Relaxed structures: Fm-3m CaF2(111) on P-3m1 Er2O2Se(0001)

1 cell of CaF2(111) on 1 of Er2O2Se(0001), with [1-10] along [11-20]; the film is strained by −1.8% and −1.8% in the plane and +2.0% along its normal. The learned potential PET-MAD placed the film on the substrate, for up to three pairs of terminations. DFT then relaxed up to 6 Å on each side of the interface, with the rest of the substrate held and the rest of the film rigid, and the same atoms of each slab alone.

The interface (6 Ca, 6 Er, 12 F, 6 O and 3 Se atoms), relaxed in r2SCAN+rVV10:
33
Lattice="3.7672 0 0 -1.8836 3.2625 0 0 0 51.2" pbc="T T F"
O 0 2.175 6.56
Er 1.882 1.087 7.144
Se 0 0.002 9.149
Er -0.004 2.174 11.152
O 1.884 1.087 11.743
O 0 2.175 13.427
Er 1.884 1.087 13.984
Se 0 0 15.941
Er 0 2.175 17.898
O 1.884 1.087 18.455
O 0 2.175 20.139
Er 1.884 1.087 20.695
Se 0 0 22.651
Er 0 2.175 24.605
O 1.883 1.087 25.188
F 0 2.175 26.857
Ca 1.883 1.087 27.62
F 1.883 3.262 28.43
F 1.883 1.087 30.002
Ca 1.883 3.262 30.811
F -0.001 2.175 31.623
F 3.766 0 33.181
Ca -0.001 2.175 33.996
F 1.882 1.087 34.81
F -0.001 2.175 36.377
Ca 1.882 1.088 37.192
F 3.766 0 38.006
F 1.882 1.086 39.572
Ca 3.763 0 40.394
F -0.001 2.175 41.207
F -1.882 3.262 42.75
Ca 0 2.174 43.571
F 1.885 1.089 44.416

The strained slab of Fm-3m CaF2(111) alone (6 Ca and 12 F atoms), relaxed in r2SCAN+rVV10:
18
Lattice="3.7672 0 0 -1.8836 3.2625 0 0 0 30.72" pbc="T T F"
F -0.001 2.172 6.562
Ca 1.883 1.084 7.395
F 1.883 3.259 8.213
F 1.881 1.084 9.754
Ca 1.88 3.259 10.573
F -0.003 2.172 11.384
F 1.878 3.26 12.947
Ca -0.006 2.173 13.762
F 1.878 1.085 14.576
F -0.006 2.172 16.143
Ca 1.878 1.085 16.958
F 1.878 3.26 17.772
F 1.878 1.084 19.338
Ca 1.875 3.26 20.16
F -0.005 2.173 20.973
F 1.88 3.26 22.515
Ca -0.005 2.171 23.337
F 1.881 1.087 24.182
